Relaxed structures: InAs/In0.75Al0.25As0.875Sb0.125 on InAs(001)

Each layer is strained to the substrate's lattice, and an alloy is one quasirandom cell.

Bulk In0.75Al0.25As0.875Sb0.125, strained in its (001) plane (4 Al, 14 As, 12 In and 2 Sb atoms), relaxed in r2SCAN+rVV10:
32
Lattice="8.6069 0 0 0 8.6069 0 0 0 11.9503" pbc="T T T"
In 0.107 4.315 0.599
In 4.202 4.328 0.644
In 0.017 8.601 0.69
Al 4.277 8.593 0.721
As 2.245 0.018 2.149
As 6.355 0.017 2.117
As 2.143 4.279 2.241
Sb 6.469 4.293 2.212
In 2.127 6.476 3.673
In 6.491 6.573 3.746
In 6.395 2.043 3.844
In 2.196 2.123 3.767
As 0.023 6.48 5.234
As 0.02 2.127 5.261
Sb 4.29 6.462 5.416
As 4.265 2.135 5.457
Al 4.287 4.218 6.845
In 0.021 4.315 6.757
In 0.039 8.594 6.777
Al 4.276 0.078 6.851
As 6.374 0.016 8.156
As 6.364 4.285 8.188
As 2.244 8.518 8.244
As 2.25 4.386 8.273
In 2.194 2.12 9.683
In 6.411 2.134 9.712
Al 2.206 6.487 9.669
In 6.399 6.471 9.684
As 0.112 6.48 11.026
As 0.013 2.132 11.118
As 4.187 6.576 11.18
As 4.286 2.038 11.274

A superlattice of the two layers (5 Al, 44 As, 43 In and 4 Sb atoms), relaxed in r2SCAN:
96
Lattice="8.6069 0 0 0 8.6069 0 0 0 36.1875" pbc="T T T"
In 8.601 4.29 0.719
In 0.024 0.011 0.808
In 4.282 0.088 0.902
In 4.309 4.2 0.853
As 6.481 0.019 2.338
As 2.117 4.276 2.306
As 6.49 4.278 2.314
As 2.126 0.022 2.381
In 2.147 6.434 3.83
In 6.459 6.448 3.82
In 2.121 2.169 3.882
In 6.485 2.154 3.868
As 4.305 6.449 5.339
As 4.306 2.156 5.351
As 8.603 2.155 5.411
As 8.604 6.45 5.352
In 4.305 4.305 6.867
In 8.605 4.318 6.891
In 0 8.591 6.887
In 4.302 8.604 6.863
As 2.157 4.307 8.388
As 6.449 4.307 8.387
As 2.156 8.603 8.394
As 6.45 8.603 8.392
In 2.15 2.156 9.904
In 6.456 2.158 9.899
In 6.455 6.449 9.903
In 2.152 6.451 9.908
As 4.307 2.162 11.411
As 8.603 2.171 11.423
As 4.307 6.445 11.409
As 8.603 6.438 11.421
In 8.594 -0.001 12.905
In 4.303 4.308 12.937
In 4.318 8.603 12.898
In 0 4.306 12.976
As 2.156 8.599 14.376
As 6.452 8.602 14.428
As 2.173 4.311 14.48
As 6.434 4.311 14.483
In 2.187 2.103 15.921
In 6.423 2.13 15.961
In 2.172 6.505 15.951
In 6.435 6.48 15.986
As 0.019 2.124 17.387
As 4.286 2.028 17.51
As 0.015 6.482 17.455
As 4.288 6.588 17.53
In 0.089 4.271 18.872
In 4.222 4.302 18.873
Al 4.297 0.013 18.966
In 8.606 0.034 18.973
As 2.255 0.03 20.379
As 6.346 0.051 20.389
As 2.156 4.273 20.464
Sb 6.458 4.267 20.479
In 2.137 6.477 21.888
In 2.202 2.126 22
In 6.484 6.576 21.97
In 6.389 2.046 22.127
As 0.027 6.482 23.443
As 0.032 2.129 23.499
Sb 4.288 6.461 23.638
As 4.251 2.137 23.703
In 0.025 4.324 24.973
In 0.044 8.589 24.997
Al 4.273 0.075 25.071
Al 4.284 4.221 25.067
As 6.371 0.015 26.362
As 6.362 4.286 26.392
As 2.252 4.391 26.484
As 2.248 8.516 26.458
In 2.201 2.124 27.883
In 6.401 2.135 27.911
Al 2.209 6.485 27.869
In 6.39 6.471 27.881
As 0.11 6.479 29.194
As 0.012 2.134 29.295
As 4.182 6.571 29.38
As 4.284 2.044 29.484
In 0.106 4.322 30.709
In 4.201 4.334 30.811
In 0.02 8.595 30.795
Al 4.273 8.587 30.861
As 6.372 8.605 32.221
As 2.226 0.01 32.269
Sb 6.492 4.312 32.342
As 2.115 4.285 32.375
In 2.082 6.482 33.807
In 6.436 2.031 33.916
In 2.156 2.114 33.877
In 6.534 6.587 33.886
As 0.004 2.106 35.408
As 4.287 2.12 35.441
As 0.026 6.498 35.439
Sb 4.286 6.47 35.472
